Relaxed structures: Im-3m Cr(110) on Fm-3m Cs2PbCl6(110)

6 cells of Cr(110) on 1 of Cs2PbCl6(110), with [1-12] along [1-10]; the film is strained by +1.5% and +1.5% in the plane and −1.7% along its normal. The learned potential PET-MAD placed the film on the substrate, for up to three pairs of terminations. DFT then relaxed up to 6 Å on each side of the interface, with the rest of the substrate held and the rest of the film rigid, and the same atoms of each slab alone.

The interface (Cl30Cr72Cs10Pb5), relaxed in r2SCAN+rVV10:
117
Lattice="7.3373 0 0 0 10.3765 0 0 0 44.8" pbc="T T F"
Cl 5.481 -0.001 7.115
Cl 1.843 10.371 7.113
Pb 7.332 10.374 8.809
Cl 7.333 2.543 8.887
Cl 7.326 7.827 8.886
Cs 3.667 7.899 8.949
Cs 3.665 2.471 8.954
Cl 1.89 5.188 10.719
Cl 5.441 5.185 10.715
Cl 1.765 10.373 10.67
Cl 5.565 10.373 10.674
Cs 0 2.594 12.546
Cl 3.669 2.644 12.546
Pb 3.669 5.188 12.546
Cl 3.669 7.732 12.546
Cs 0 7.782 12.546
Cl 1.87 5.188 14.345
Cl 5.468 5.188 14.345
Cl 1.799 0 14.415
Cl 5.538 0 14.415
Pb 0 0 16.214
Cl 0 2.544 16.214
Cs 3.669 2.594 16.214
Cl 0 7.832 16.214
Cs 3.669 7.782 16.214
Cl 1.799 0 18.013
Cl 5.538 0 18.013
Cl 1.87 5.188 18.084
Cl 5.468 5.188 18.084
Cs 0.064 7.678 19.662
Cl 3.731 7.972 19.691
Cs 7.288 2.702 19.833
Pb 3.675 5.274 19.985
Cl 3.572 2.584 20.278
Cl 5.677 5.323 21.943
Cl 1.855 5.779 22.083
Cl 1.852 0.357 22.787
Cs 4.165 8.234 22.837
Cl 5.861 0.885 23.119
Cs 3.476 3.304 23.61
Pb 0.251 10.293 24.764
Cl 5.905 6.8 25.524
Cl 2.148 7.215 25.526
Cl 3.705 0.067 25.584
Cl 6.805 3.251 25.595
Cr 0.37 7.061 27.304
Cr 2.828 8.827 27.299
Cr 5.237 0.125 27.428
Cr 2.746 1.133 27.421
Cr 0.385 1.882 27.363
Cr 5.294 5.368 27.385
Cr 5.252 2.818 27.464
Cr 2.827 3.632 27.495
Cr 0.371 4.461 27.506
Cr 2.868 6.139 27.476
Cr 5.267 7.998 27.487
Cr 0.321 9.746 27.471
Cr 1.595 0.183 29.472
Cr 6.473 1.053 29.491
Cr 4.032 1.9 29.504
Cr 1.588 2.761 29.507
Cr 6.475 3.638 29.516
Cr 4.038 4.501 29.517
Cr 1.586 5.386 29.504
Cr 6.494 6.231 29.502
Cr 4.039 7.097 29.488
Cr 1.593 7.964 29.464
Cr 6.495 8.822 29.495
Cr 4.035 9.689 29.491
Cr 5.261 0.177 31.573
Cr 2.813 1.04 31.575
Cr 0.367 1.908 31.574
Cr 5.255 2.773 31.58
Cr 2.81 3.641 31.577
Cr 0.37 4.504 31.581
Cr 5.259 5.371 31.578
Cr 2.813 6.238 31.574
Cr 0.369 7.103 31.574
Cr 5.261 7.962 31.577
Cr 2.811 8.829 31.564
Cr 0.369 9.694 31.57
Cr 1.59 0.181 33.652
Cr 6.482 1.046 33.652
Cr 4.036 1.91 33.652
Cr 1.59 2.775 33.652
Cr 6.482 3.64 33.652
Cr 4.036 4.504 33.652
Cr 1.59 5.369 33.652
Cr 6.482 6.234 33.652
Cr 4.036 7.098 33.652
Cr 1.59 7.963 33.652
Cr 6.482 8.828 33.652
Cr 4.036 9.693 33.652
Cr 5.259 0.181 35.704
Cr 2.813 1.046 35.704
Cr 0.367 1.91 35.704
Cr 5.259 2.775 35.704
Cr 2.813 3.64 35.704
Cr 0.367 4.504 35.704
Cr 5.259 5.369 35.704
Cr 2.813 6.234 35.704
Cr 0.367 7.098 35.704
Cr 5.259 7.963 35.704
Cr 2.813 8.828 35.704
Cr 0.367 9.693 35.704
Cr 1.59 0.181 37.755
Cr 6.482 1.046 37.755
Cr 4.036 1.91 37.755
Cr 1.59 2.775 37.755
Cr 6.482 3.64 37.755
Cr 4.036 4.504 37.755
Cr 1.59 5.369 37.755
Cr 6.482 6.234 37.755
Cr 4.036 7.098 37.755
Cr 1.59 7.963 37.755
Cr 6.482 8.828 37.755
Cr 4.036 9.693 37.755

The strained slab of Im-3m Cr(110) alone (Cr72), relaxed in r2SCAN+rVV10:
72
Lattice="7.3373 0 0 0 10.3765 0 0 0 24" pbc="T T F"
Cr 5.256 0.19 6.845
Cr 2.81 1.054 6.845
Cr 0.364 1.919 6.845
Cr 5.256 2.784 6.845
Cr 2.81 3.648 6.845
Cr 0.364 4.513 6.845
Cr 5.256 5.378 6.845
Cr 2.81 6.242 6.845
Cr 0.364 7.107 6.845
Cr 5.256 7.972 6.845
Cr 2.81 8.837 6.845
Cr 0.364 9.701 6.845
Cr 1.587 0.189 8.904
Cr 6.479 1.054 8.904
Cr 4.033 1.919 8.904
Cr 1.587 2.784 8.904
Cr 6.479 3.648 8.904
Cr 4.033 4.513 8.904
Cr 1.587 5.378 8.904
Cr 6.479 6.242 8.904
Cr 4.033 7.107 8.904
Cr 1.587 7.972 8.904
Cr 6.479 8.836 8.904
Cr 4.033 9.701 8.904
Cr 5.256 0.189 10.963
Cr 2.81 1.054 10.963
Cr 0.364 1.919 10.963
Cr 5.256 2.784 10.963
Cr 2.81 3.648 10.963
Cr 0.364 4.513 10.963
Cr 5.256 5.378 10.963
Cr 2.81 6.242 10.963
Cr 0.364 7.107 10.963
Cr 5.256 7.972 10.963
Cr 2.81 8.836 10.963
Cr 0.364 9.701 10.963
Cr 1.587 0.189 13.026
Cr 6.479 1.054 13.026
Cr 4.033 1.919 13.026
Cr 1.587 2.784 13.026
Cr 6.479 3.648 13.026
Cr 4.033 4.513 13.026
Cr 1.587 5.378 13.026
Cr 6.479 6.242 13.026
Cr 4.033 7.107 13.026
Cr 1.587 7.972 13.026
Cr 6.479 8.836 13.026
Cr 4.033 9.701 13.026
Cr 5.256 0.189 15.078
Cr 2.81 1.054 15.078
Cr 0.364 1.919 15.078
Cr 5.256 2.784 15.078
Cr 2.81 3.648 15.078
Cr 0.364 4.513 15.078
Cr 5.256 5.378 15.078
Cr 2.81 6.242 15.078
Cr 0.364 7.107 15.078
Cr 5.256 7.972 15.078
Cr 2.81 8.836 15.078
Cr 0.364 9.701 15.078
Cr 1.587 0.189 17.129
Cr 6.479 1.054 17.129
Cr 4.033 1.919 17.129
Cr 1.587 2.784 17.129
Cr 6.479 3.648 17.129
Cr 4.033 4.513 17.129
Cr 1.587 5.378 17.129
Cr 6.479 6.242 17.129
Cr 4.033 7.107 17.129
Cr 1.587 7.972 17.129
Cr 6.479 8.836 17.129
Cr 4.033 9.701 17.129
